Relaxed structures from a DFT study of an O vacancy holding one H in amorphous In-Ga-Zn oxide (In:Ga:Zn = 10:1:1)

They can include metastable forms and reference structures, such as a clean host or a free molecule. Learned potentials proposed many of the starting structures, and made any amorphous part.

A periodic cell (Ga6HIn60O104Zn6, charge +1), relaxed in r2SCAN:
177
Lattice="13.3499 0 0 0 13.3499 0 0 0 13.3499" pbc="T T T"
O 3.608 3.504 0.117
O 7.318 3.616 0.112
O 10.918 8.469 0.087
In 10.438 12.849 0.132
O 9.417 5.8 0.434
O 11.605 11.038 0.38
Zn 0.607 0.513 0.541
In 7.575 1.466 0.622
O 0.362 4.113 0.695
O 6.277 9.769 0.675
In 4.011 1.456 0.907
In 2.234 5.008 0.942
In 12.185 2.688 1.007
O 0.734 9.172 0.987
O 3.977 12.574 1.06
O 1.37 12.192 1.172
O 5.659 5.421 1.441
In 12.698 7.546 1.388
Zn 13.283 10.954 1.519
O 4.194 8 1.681
In 10.235 9.629 1.716
In 5.665 11.584 1.724
O 7.197 13.08 1.896
O 8.486 10.566 2.13
O 10.381 13.067 2.142
O 13.24 1.327 2.244
O 5.416 2.379 2.218
Ga 9.588 6.179 2.191
O 1.181 6.747 2.259
In 2.306 8.606 2.26
In 6.912 4.131 2.366
O 10.988 3.343 2.542
O 9.044 7.919 2.451
In 7.16 8.936 2.51
O 7.957 2.275 2.62
O 11.421 6.25 2.594
O 2.839 1.516 2.686
O 3.154 4.915 2.857
O 11.863 9.023 2.921
In 2.766 12.522 2.952
In 4.755 6.411 3.051
In 8.833 12.305 3.234
O 2.844 10.383 3.311
O 12.883 11.779 3.32
O 8.626 5.112 3.375
In 11.878 0.264 3.472
In 6.37 0.966 3.538
O 5.757 10.206 3.518
O 4.902 12.731 3.558
In 4.027 3.123 3.657
O 0.626 3.913 3.721
O 6.482 7.371 3.684
In 9.532 2.726 3.871
In 12.072 4.603 3.853
In 1.19 1.931 3.951
O 5.596 4.579 4.113
In 1.651 5.777 4.108
O 3.31 7.746 4.108
Zn 11.622 7.496 4.227
Ga 4.151 9.408 4.238
O 10.081 0.772 4.543
O 9.892 10.955 4.548
In 11.896 10.545 4.586
O 7.548 12.916 4.793
O 2.027 13.326 4.812
O 13.002 6.221 4.945
In 8.095 6.781 4.875
O 12.875 1.226 5.111
O 5.33 1.95 5.072
In 5.794 11.758 5.246
O 2.739 2.656 5.349
O 10.864 3.721 5.373
O 8.139 2.712 5.506
O 10.138 6.902 5.461
O 7.862 8.745 5.664
O 12.162 8.797 5.768
In 6.294 3.643 5.856
O 4.595 10.001 5.949
Zn 3.802 1.039 5.999
O 2.182 5.503 6.069
H 2.018 10.131 6.114
In 8.991 0.493 6.305
In 8.945 10.461 6.325
In 0.657 13.027 6.327
O 7.467 5.406 6.427
O 12.71 11.4 6.425
O 4.489 12.714 6.547
In 11.955 2.328 6.727
In 9.242 4.004 6.738
Ga 10.867 7.876 6.835
In 0.522 9.516 6.799
In 0.29 5.86 6.947
In 6.273 8.931 6.973
O 6.953 10.958 6.99
In 2.926 3.836 7.08
O 4.783 7.514 7.133
O 9.875 12.095 7.321
O 5.008 4.231 7.442
In 3.52 11.107 7.437
O 9.987 2.071 7.512
O 13.108 3.909 7.496
O 7.524 0.459 7.716
O 13.055 0.873 7.736
O 1.127 7.673 7.686
O 10.038 9.248 7.721
O 3.741 1.914 7.949
In 5.96 6.033 7.997
O 11.908 6.87 7.987
O 1.881 12.316 8.058
O 9.475 4.972 8.477
In 3.063 7.724 8.49
In 11.501 11.454 8.459
O 7.268 8.103 8.705
O 13.025 9.843 8.668
In 6.713 12.213 8.732
O 7.249 3.073 8.777
O 2.187 4.768 8.79
O 2.899 9.789 9.031
O 4.675 11.891 9.149
In 3.163 0.251 9.222
In 5.214 2.885 9.227
In 8.566 1.454 9.271
In 0.509 3.687 9.473
Ga 13.288 0.776 9.558
In 10.848 5.901 9.617
In 13.129 7.889 9.649
In 9.04 9.17 9.593
O 4.428 6.73 9.679
Ga 8.254 4.402 9.78
O 6.797 5.474 9.816
O 1.616 1.552 9.935
In 1.072 10.964 9.895
O 12.854 12.385 9.879
O 7.816 10.889 9.972
O 12.391 2.296 10.1
O 10.136 0.347 10.163
O 12.727 5.431 10.224
O 1.699 7.356 10.348
O 10.56 10.638 10.256
O 7.179 0.232 10.396
O 10.947 7.874 10.506
O 4.441 1.237 10.582
In 6.439 7.408 10.579
In 2.959 5.6 10.733
Zn 9.2 12.143 10.722
O 9.077 2.995 10.764
In 4.122 10.582 10.836
O 4.398 3.94 10.914
O 2.51 11.999 11.034
O 9.33 5.562 11.095
O 5.612 9.195 11.277
O 0.16 9.499 11.261
In 10.893 1.823 11.446
O 1.472 4.097 11.375
Ga 5.74 0.219 11.512
O 8.248 8.523 11.502
In 2.822 2.484 11.609
In 11.575 9.882 11.926
O 5.508 11.819 12.007
In 7.197 10.452 12.126
In 13.038 4.939 12.252
In 9.664 7.251 12.3
O 5.821 6.587 12.365
In 1.515 8.184 12.365
O 3.152 9.481 12.469
O 11.308 3.652 12.633
O 8.955 11.617 12.584
In 9.203 4.036 12.674
O 2.825 6.399 12.798
O 13.176 6.909 12.824
In 5.399 4.605 12.875
O 12.151 0.866 13.044
O 2.31 0.994 12.98
O 5.761 1.244 13.016
Zn 2.645 12.238 12.979
O 9.459 1.42 13.123
In 4.767 8.237 13.1

A periodic cell (Ga6HIn60O104Zn6, charge +1), relaxed in HSE06:
177
Lattice="13.3499 0 0 0 13.3499 0 0 0 13.3499" pbc="T T T"
O 10.928 8.496 0.047
O 3.62 3.494 0.103
O 7.325 3.631 0.102
In 10.417 12.857 0.167
O 9.447 5.82 0.404
O 11.606 11.059 0.383
Zn 0.604 0.524 0.562
In 7.574 1.486 0.635
O 0.366 4.094 0.692
O 6.285 9.801 0.682
In 4.018 1.462 0.912
In 2.241 4.973 0.928
In 12.175 2.692 1.024
O 0.752 9.159 1.003
O 3.988 12.579 1.076
O 1.373 12.202 1.186
O 5.648 5.405 1.434
In 12.715 7.544 1.409
Zn 13.295 10.949 1.527
O 4.165 7.973 1.634
In 10.249 9.627 1.682
In 5.675 11.606 1.745
O 7.203 13.091 1.913
O 8.524 10.575 2.145
O 5.419 2.378 2.224
Ga 9.582 6.201 2.165
O 10.358 13.104 2.167
O 13.229 1.333 2.258
O 1.173 6.764 2.308
In 2.317 8.595 2.28
In 6.913 4.145 2.366
O 9.044 7.943 2.366
In 7.184 8.96 2.498
O 7.951 2.298 2.627
O 10.978 3.325 2.56
O 11.414 6.246 2.589
O 2.845 1.534 2.687
O 3.142 4.912 2.844
O 11.847 9.016 2.915
In 4.761 6.426 3.026
In 2.781 12.52 2.954
O 8.603 5.159 3.345
O 2.868 10.384 3.298
O 12.825 11.764 3.318
In 8.836 12.299 3.254
In 11.879 0.263 3.479
In 6.375 0.973 3.541
O 5.783 10.224 3.518
In 4.029 3.127 3.648
O 6.507 7.38 3.636
O 4.913 12.739 3.57
O 0.592 3.884 3.733
In 9.53 2.693 3.885
In 12.047 4.596 3.856
In 1.194 1.915 3.954
O 5.582 4.596 4.093
In 1.62 5.72 4.096
O 3.375 7.766 4.093
Zn 11.617 7.488 4.224
Ga 4.178 9.431 4.236
O 10.089 0.768 4.575
In 11.874 10.536 4.597
O 9.882 10.963 4.588
O 7.553 12.929 4.797
O 1.973 13.306 4.769
O 12.983 6.195 4.95
In 8.073 6.785 4.88
O 12.869 1.224 5.112
O 5.353 1.983 5.06
O 2.755 2.648 5.35
In 5.809 11.773 5.255
O 10.853 3.717 5.371
O 8.134 2.761 5.499
O 10.117 6.934 5.452
O 7.842 8.736 5.686
In 6.296 3.686 5.828
O 12.165 8.796 5.77
Zn 3.865 1.077 6.03
O 2.156 5.47 6.048
O 4.609 10.023 5.951
H 2.022 10.118 6.1
In 9.037 0.451 6.338
In 8.939 10.436 6.343
In 0.657 13.021 6.323
O 7.446 5.43 6.43
O 12.729 11.387 6.421
O 4.488 12.718 6.529
In 11.963 2.329 6.72
In 9.249 3.986 6.741
Ga 10.872 7.868 6.833
In 0.532 9.498 6.789
In 0.288 5.851 6.943
In 6.27 8.946 6.995
O 6.962 10.965 6.999
In 2.929 3.834 7.074
O 4.78 7.546 7.173
O 9.905 12.055 7.33
O 5.006 4.23 7.428
In 3.531 11.12 7.434
O 10.001 2.06 7.498
O 13.065 3.925 7.513
O 7.576 0.439 7.737
O 13.103 0.905 7.721
O 1.14 7.66 7.665
O 10.03 9.223 7.728
O 3.757 1.918 7.964
In 5.924 6.034 7.99
O 11.915 6.863 7.986
O 1.904 12.325 8.044
O 9.473 4.956 8.467
In 3.048 7.745 8.512
In 11.522 11.407 8.451
O 7.254 8.155 8.728
O 13.052 9.83 8.66
In 6.723 12.216 8.746
O 7.226 3.066 8.829
O 2.168 4.714 8.786
O 2.905 9.802 9.027
O 4.682 11.894 9.14
In 3.172 0.253 9.221
In 5.199 2.891 9.238
In 8.553 1.461 9.302
Ga 13.302 0.761 9.542
In 0.476 3.674 9.477
In 10.846 5.883 9.603
In 13.1 7.901 9.648
In 9.028 9.181 9.596
O 4.389 6.719 9.68
Ga 8.244 4.414 9.774
O 6.805 5.514 9.779
O 12.87 12.366 9.833
O 1.627 1.518 9.946
In 1.085 10.953 9.898
O 7.835 10.907 9.979
O 12.404 2.258 10.125
O 10.117 0.37 10.191
O 12.687 5.372 10.249
O 1.649 7.334 10.335
O 10.581 10.617 10.255
O 7.152 0.245 10.387
O 10.967 7.843 10.482
O 4.429 1.238 10.593
In 6.429 7.419 10.574
In 2.928 5.577 10.718
Zn 9.233 12.135 10.729
O 9.087 3.016 10.766
In 4.13 10.585 10.834
O 4.389 3.941 10.909
O 2.512 11.974 11.043
O 9.321 5.577 11.077
O 5.631 9.212 11.28
O 0.158 9.5 11.263
O 1.458 4.07 11.365
Ga 5.733 0.226 11.519
In 10.893 1.826 11.467
O 8.258 8.523 11.493
In 2.813 2.475 11.605
In 11.593 9.917 11.938
O 5.512 11.819 11.988
In 7.205 10.469 12.122
In 13.038 4.929 12.265
O 5.786 6.596 12.346
In 9.688 7.265 12.272
In 1.506 8.152 12.359
O 3.153 9.421 12.41
O 8.974 11.599 12.586
O 11.296 3.646 12.655
In 9.199 4.066 12.655
O 2.765 6.344 12.775
In 5.39 4.618 12.872
O 13.175 6.89 12.856
O 2.318 1.004 12.992
O 5.771 1.227 13.034
Zn 2.643 12.268 12.987
O 12.13 0.876 13.074
O 9.433 1.388 13.115
In 4.786 8.268 13.092

A periodic cell (Ga6In60O105Zn6), relaxed in r2SCAN:
177
Lattice="13.3499 0 0 0 13.3499 0 0 0 13.3499" pbc="T T T"
O 3.584 3.499 0.142
O 7.312 3.639 0.12
O 11.008 8.458 0.052
In 10.347 12.825 0.302
O 9.429 5.838 0.439
O 11.625 11.072 0.408
Zn 0.566 0.496 0.6
In 7.55 1.5 0.623
O 0.354 4.062 0.7
O 6.216 9.757 0.714
In 3.993 1.464 0.93
In 12.158 2.67 1.041
In 2.211 5.007 0.979
O 0.738 9.152 0.989
O 3.958 12.584 1.076
O 1.372 12.19 1.222
In 12.738 7.478 1.378
O 5.642 5.419 1.462
Zn 13.303 10.934 1.537
O 4.177 7.938 1.712
In 10.381 9.544 1.734
O 8.655 10.499 1.704
In 5.661 11.621 1.726
O 7.167 13.119 1.834
O 5.412 2.388 2.235
Ga 9.605 6.163 2.207
O 1.197 6.69 2.204
In 2.33 8.603 2.231
O 13.194 1.308 2.31
O 10.191 13.098 2.327
In 6.901 4.135 2.382
In 7.257 8.984 2.48
O 7.962 2.296 2.632
O 10.969 3.365 2.558
O 11.44 6.222 2.6
O 9.112 7.905 2.567
O 2.832 1.519 2.707
O 3.166 4.93 2.895
O 11.963 8.958 2.955
In 2.78 12.507 2.994
In 4.758 6.433 3.085
In 8.584 12.008 3.154
O 2.874 10.348 3.324
O 12.811 11.76 3.313
O 8.603 5.114 3.367
In 11.826 0.244 3.536
In 6.391 0.979 3.546
O 6.658 10.73 3.462
O 6.468 7.454 3.647
O 4.882 12.743 3.572
In 4.027 3.135 3.682
O 0.651 3.914 3.72
In 9.533 2.727 3.899
In 12.095 4.583 3.877
In 1.201 1.924 3.977
O 5.598 4.611 4.142
In 1.655 5.814 4.141
O 3.011 7.665 4.162
Zn 11.59 7.44 4.254
O 9.816 10.831 4.482
In 11.846 10.515 4.586
O 10.342 0.999 4.833
In 8.053 6.762 4.845
O 7.626 13.036 4.78
Ga 3.286 9.354 4.864
O 2.09 13.286 4.867
O 13.005 6.211 4.976
O 5.334 1.96 5.081
O 12.991 1.161 5.171
In 5.856 11.734 5.202
O 2.752 2.626 5.362
O 10.885 3.752 5.401
O 8.134 2.77 5.514
O 10.095 6.751 5.475
O 7.899 8.672 5.714
O 11.995 8.751 5.777
O 4.734 9.985 5.821
In 6.28 3.653 5.893
Zn 3.822 0.973 5.976
O 2.139 5.452 6.114
O 2.145 9.981 6.172
In 8.976 0.492 6.309
In 8.962 10.411 6.338
In 0.673 12.947 6.35
O 7.409 5.438 6.442
O 12.719 11.32 6.39
O 4.563 12.67 6.566
In 11.867 2.19 6.685
In 9.257 4.067 6.724
Ga 10.751 7.763 6.852
In 6.26 8.913 6.931
In 0.332 9.406 6.855
In 0.247 5.761 6.989
O 6.991 10.941 6.989
In 2.901 3.788 7.099
O 4.7 7.548 7.134
O 9.91 12.065 7.279
In 3.517 11.08 7.425
O 13.105 3.753 7.484
O 4.971 4.237 7.467
O 9.924 2.121 7.559
O 7.522 0.449 7.725
O 1.038 7.613 7.748
O 9.965 9.146 7.744
O 12.777 0.59 7.787
O 3.75 1.882 7.953
In 5.892 6.062 8.011
O 11.86 6.793 7.979
O 1.872 12.318 8.092
O 9.404 5.013 8.484
In 2.998 7.755 8.516
In 11.523 11.604 8.513
O 7.192 8.108 8.718
O 12.97 9.866 8.735
In 6.685 12.207 8.713
O 7.204 3.072 8.797
O 2.148 4.718 8.809
O 2.899 9.796 9.114
In 3.163 0.231 9.229
In 5.183 2.88 9.247
O 4.662 11.88 9.174
In 8.552 1.475 9.263
In 0.48 3.616 9.481
Ga 13.251 0.728 9.582
In 10.825 5.856 9.632
In 8.998 9.192 9.597
O 4.382 6.738 9.683
In 13.075 7.879 9.692
Ga 8.203 4.404 9.786
O 6.748 5.478 9.827
O 1.58 1.53 9.885
In 1.092 10.936 9.924
O 7.787 10.902 9.983
O 12.868 12.351 10.035
O 10.134 0.342 10.118
O 12.377 2.24 10.172
O 12.694 5.35 10.225
O 10.54 10.648 10.253
O 7.146 0.254 10.385
O 1.657 7.33 10.363
O 10.968 7.835 10.499
O 4.399 1.227 10.61
In 6.417 7.414 10.595
In 2.924 5.574 10.727
Zn 9.168 12.171 10.704
O 9.055 3.005 10.775
O 4.375 3.932 10.934
In 4.133 10.579 10.879
O 9.293 5.578 11.106
O 2.517 11.989 11.078
O 5.63 9.204 11.326
O 0.164 9.489 11.301
O 1.454 4.055 11.377
Ga 5.731 0.224 11.527
In 10.854 1.767 11.495
O 8.265 8.538 11.517
In 2.802 2.464 11.63
In 11.591 9.972 11.93
O 5.52 11.828 12.052
In 7.217 10.463 12.181
In 13.025 4.878 12.255
In 9.707 7.273 12.287
O 5.832 6.586 12.387
In 1.522 8.15 12.371
O 3.159 9.444 12.508
O 8.934 11.694 12.548
O 11.277 3.627 12.656
In 9.19 4.068 12.674
O 2.833 6.359 12.795
O 13.2 6.848 12.811
In 5.364 4.614 12.897
O 2.264 0.996 13.012
O 5.729 1.284 13.01
Zn 2.621 12.261 13.004
O 12.095 0.836 13.137
O 9.435 1.393 13.141
In 4.782 8.226 13.141

A periodic cell (Ga6HIn60O104Zn6, charge -1), relaxed in r2SCAN:
177
Lattice="13.3499 0 0 0 13.3499 0 0 0 13.3499" pbc="T T T"
O 11.048 8.51 0.023
O 7.324 3.677 0.137
O 3.578 3.502 0.169
In 10.396 12.852 0.246
O 9.477 5.896 0.421
O 11.69 11.111 0.351
Zn 0.576 0.498 0.612
In 7.577 1.538 0.629
O 0.332 4.089 0.707
O 6.245 9.782 0.73
O 0.828 9.163 0.928
In 4.015 1.467 0.951
In 12.134 2.676 1.022
In 2.2 5.023 0.991
O 3.985 12.577 1.1
O 1.401 12.195 1.229
In 12.763 7.525 1.333
O 5.622 5.413 1.476
Zn 13.339 10.914 1.534
O 4.15 7.974 1.723
In 10.416 9.632 1.69
O 8.68 10.578 1.671
In 5.711 11.649 1.745
O 7.191 13.155 1.836
Ga 9.604 6.24 2.19
O 1.193 6.72 2.22
O 13.195 1.333 2.297
O 5.417 2.399 2.265
In 2.319 8.641 2.307
O 10.235 13.191 2.253
In 6.91 4.158 2.408
O 10.93 3.431 2.498
O 9.164 7.995 2.515
In 7.31 9.016 2.486
O 7.976 2.319 2.636
O 11.433 6.302 2.629
O 2.847 1.506 2.732
O 12.062 9.027 2.796
O 3.168 4.949 2.906
In 2.809 12.513 3.026
In 4.752 6.458 3.082
In 8.657 12.088 3.132
O 8.578 5.205 3.32
O 12.877 11.747 3.305
In 11.866 0.185 3.519
O 2.776 10.367 3.478
O 6.717 10.745 3.474
In 6.415 1.001 3.574
O 6.472 7.472 3.603
O 4.922 12.739 3.597
In 4.05 3.163 3.715
O 0.658 3.962 3.697
In 12.097 4.623 3.817
In 9.584 2.671 3.888
In 1.204 1.973 3.95
In 1.658 5.853 4.149
O 5.613 4.636 4.17
Zn 11.709 7.551 4.182
O 3.01 7.691 4.21
O 9.968 11.034 4.419
In 12.006 10.427 4.605
O 10.371 0.943 4.785
O 7.676 13.081 4.768
In 7.943 6.668 4.872
O 2.209 13.26 4.947
O 12.972 6.264 4.97
H 0.173 9.068 4.991
Ga 3.142 9.367 5.043
O 13.031 1.149 5.13
O 5.359 1.981 5.115
In 5.949 11.724 5.212
O 11.009 3.672 5.325
O 2.752 2.624 5.351
O 8.198 3.007 5.444
O 11.054 8.752 5.509
O 7.917 8.603 5.673
O 9.849 6.264 5.806
O 4.692 10.014 5.875
Zn 3.858 0.945 5.99
In 6.301 3.663 5.96
O 2.13 5.428 6.107
In 9.15 10.238 6.189
In 9.145 0.336 6.321
O 12.835 11.318 6.39
In 0.716 13.004 6.352
O 7.237 5.505 6.522
In 9.385 4.269 6.597
In 0.9 9.531 6.642
O 4.73 12.69 6.623
In 11.916 2.22 6.668
Ga 10.575 7.589 6.855
In 6.305 8.911 6.932
O 7.116 10.896 6.936
In 0.248 5.788 6.969
In 2.867 3.755 7.104
O 4.698 7.591 7.157
O 10.006 11.908 7.242
O 9.96 2.098 7.474
O 13.161 3.776 7.468
O 4.916 4.204 7.508
In 3.64 11.113 7.466
O 7.633 0.418 7.659
O 1.111 7.615 7.688
O 12.922 0.71 7.759
O 9.914 9.017 7.816
O 11.88 6.795 7.938
O 3.726 1.833 7.96
In 5.808 6.049 8.051
O 1.95 12.286 8.061
In 11.644 11.36 8.387
O 9.473 4.923 8.501
In 3.026 7.755 8.546
O 13.188 9.82 8.526
In 6.721 12.229 8.643
O 7.176 3.08 8.754
O 2.182 4.672 8.84
O 7.154 8.158 8.754
O 2.979 9.805 9.117
In 8.575 1.52 9.186
O 4.716 11.894 9.203
In 3.146 0.227 9.284
In 5.17 2.851 9.261
In 0.489 3.589 9.479
Ga 13.222 0.709 9.582
In 10.857 5.869 9.625
In 13.118 7.924 9.557
In 8.928 9.239 9.582
Ga 8.198 4.404 9.74
O 4.395 6.731 9.718
O 6.764 5.495 9.836
O 1.56 1.501 9.941
In 1.16 10.928 9.873
O 12.891 12.296 9.917
O 7.803 10.978 9.989
O 10.122 0.403 10.108
O 12.363 2.229 10.156
O 12.703 5.289 10.209
O 10.598 10.612 10.182
O 7.072 0.356 10.272
O 1.664 7.322 10.334
O 11.093 7.821 10.506
O 4.375 1.244 10.647
In 6.443 7.418 10.625
Zn 9.281 12.159 10.624
In 2.921 5.557 10.736
O 9.012 3.033 10.778
In 4.197 10.604 10.897
O 4.393 3.936 10.961
O 9.305 5.628 11.085
O 2.552 12.005 11.07
O 0.205 9.51 11.219
O 1.456 4.044 11.393
O 5.692 9.229 11.356
Ga 5.762 0.261 11.516
In 10.823 1.824 11.475
O 8.311 8.57 11.517
In 2.802 2.468 11.662
In 11.639 9.979 11.883
O 5.575 11.867 12.071
In 13.025 4.889 12.243
In 9.783 7.31 12.249
In 7.271 10.504 12.195
In 1.547 8.164 12.337
O 5.843 6.61 12.419
O 3.196 9.45 12.46
O 9.028 11.688 12.479
O 11.26 3.657 12.639
In 9.177 4.139 12.654
O 2.832 6.354 12.792
O 13.227 6.857 12.795
In 5.358 4.628 12.908
O 2.286 0.993 13.041
O 5.753 1.306 13.017
Zn 2.642 12.273 13.012
O 12.125 0.869 13.101
O 9.444 1.405 13.122
In 4.808 8.264 13.167

A periodic cell (Ga6HIn60O104Zn6, charge -1), relaxed in HSE06:
177
Lattice="13.3499 0 0 0 13.3499 0 0 0 13.3499" pbc="T T T"
O 7.337 3.681 0.125
O 3.589 3.495 0.162
O 11.694 11.112 0.334
In 10.388 12.842 0.258
O 9.498 5.913 0.395
Zn 0.583 0.506 0.632
In 7.584 1.549 0.64
O 0.334 4.071 0.704
O 6.264 9.809 0.737
O 0.843 9.147 0.937
In 4.026 1.47 0.957
In 12.13 2.673 1.033
In 2.194 5.004 0.987
O 4 12.574 1.118
O 1.405 12.198 1.247
In 12.776 7.522 1.343
O 5.632 5.404 1.461
Zn 13.341 10.909 1.548
In 10.42 9.63 1.644
O 4.135 7.957 1.693
O 8.71 10.604 1.735
In 5.733 11.671 1.767
O 7.203 13.172 1.862
Ga 9.603 6.262 2.166
O 1.19 6.715 2.237
O 13.198 1.341 2.309
O 5.425 2.395 2.268
In 2.325 8.624 2.312
O 10.248 13.181 2.256
In 6.917 4.165 2.402
O 9.16 8.017 2.445
O 10.941 3.408 2.523
In 7.327 9.043 2.496
O 7.978 2.338 2.646
O 11.43 6.3 2.628
O 2.855 1.529 2.732
O 12.049 9.03 2.775
O 3.17 4.949 2.891
In 4.764 6.461 3.048
In 2.823 12.506 3.029
In 8.679 12.114 3.167
O 8.556 5.254 3.292
O 12.823 11.737 3.313
In 11.869 0.198 3.518
O 2.774 10.356 3.474
O 6.7 10.751 3.481
In 6.418 1.008 3.58
O 6.477 7.483 3.574
O 4.925 12.751 3.608
In 4.053 3.165 3.7
O 0.656 3.95 3.716
In 12.101 4.619 3.813
In 9.585 2.662 3.904
In 1.211 1.962 3.961
O 5.604 4.646 4.141
In 1.666 5.833 4.146
Zn 11.747 7.564 4.172
O 3.022 7.685 4.202
O 9.945 11.06 4.489
In 11.969 10.437 4.624
O 10.338 0.919 4.763
O 7.67 13.089 4.781
In 7.918 6.674 4.873
O 2.164 13.272 4.908
O 12.977 6.252 4.964
H 0.151 9.067 5
Ga 3.151 9.361 5.035
O 13.014 1.157 5.13
O 5.381 2.014 5.106
In 5.95 11.73 5.216
O 11.019 3.669 5.323
O 2.772 2.626 5.352
O 8.205 3.093 5.433
O 11.046 8.741 5.502
O 7.893 8.605 5.678
O 9.811 6.267 5.824
In 6.298 3.709 5.929
O 4.681 10.022 5.888
Zn 3.889 0.972 5.995
O 2.111 5.405 6.103
In 9.123 10.229 6.215
In 9.182 0.298 6.342
In 0.711 13.002 6.344
O 12.841 11.317 6.394
O 7.174 5.554 6.511
In 9.418 4.277 6.593
In 0.902 9.524 6.633
O 4.71 12.689 6.596
In 11.932 2.236 6.68
Ga 10.569 7.586 6.85
In 6.291 8.915 6.939
O 7.101 10.898 6.945
In 0.242 5.789 6.959
In 2.879 3.754 7.103
O 4.683 7.612 7.185
O 10.021 11.879 7.27
O 9.977 2.07 7.455
O 13.119 3.808 7.495
O 4.92 4.194 7.501
In 3.64 11.123 7.464
O 7.676 0.393 7.676
O 12.993 0.764 7.749
O 1.113 7.607 7.684
O 9.891 8.999 7.82
O 11.878 6.79 7.93
O 3.742 1.833 7.973
In 5.764 6.048 8.048
O 1.966 12.294 8.053
In 11.652 11.315 8.392
O 9.487 4.897 8.497
O 13.204 9.81 8.52
In 3.013 7.771 8.561
In 6.725 12.236 8.656
O 7.165 3.073 8.803
O 2.182 4.611 8.848
O 7.121 8.218 8.771
O 2.979 9.813 9.116
In 8.569 1.521 9.2
O 4.718 11.894 9.188
In 3.153 0.232 9.281
In 5.162 2.849 9.268
In 0.472 3.572 9.488
In 13.116 7.929 9.546
Ga 13.241 0.698 9.573
In 10.868 5.852 9.613
In 8.896 9.255 9.57
Ga 8.197 4.412 9.734
O 4.364 6.712 9.709
O 6.788 5.539 9.796
In 1.17 10.923 9.871
O 12.902 12.282 9.871
O 1.572 1.477 9.957
O 7.815 10.998 9.992
O 10.099 0.418 10.138
O 12.377 2.194 10.181
O 12.675 5.229 10.234
O 10.61 10.586 10.188
O 7.045 0.369 10.259
O 1.638 7.301 10.326
O 11.137 7.782 10.496
In 6.427 7.427 10.616
Zn 9.31 12.146 10.644
O 4.365 1.246 10.656
In 2.902 5.535 10.727
O 9.023 3.047 10.781
In 4.197 10.604 10.89
O 4.397 3.937 10.961
O 9.312 5.635 11.067
O 2.554 11.983 11.078
O 0.217 9.509 11.213
O 1.448 4.021 11.392
O 5.702 9.243 11.358
Ga 5.757 0.268 11.518
In 10.821 1.825 11.493
O 8.316 8.564 11.492
In 2.8 2.463 11.666
In 11.663 9.977 11.88
O 5.572 11.867 12.044
In 9.795 7.316 12.217
In 7.266 10.518 12.18
In 13.027 4.879 12.254
In 1.546 8.134 12.331
O 5.799 6.62 12.397
O 3.203 9.4 12.42
O 9.031 11.659 12.494
In 9.178 4.165 12.637
O 11.249 3.648 12.66
O 2.779 6.308 12.775
O 13.223 6.841 12.818
In 5.35 4.638 12.903
O 5.766 1.282 13.036
Zn 2.648 12.29 13.024
O 12.114 0.875 13.126
O 2.302 0.996 13.053
O 9.425 1.358 13.113
In 4.832 8.299 13.168
O 11.047 8.522 13.336
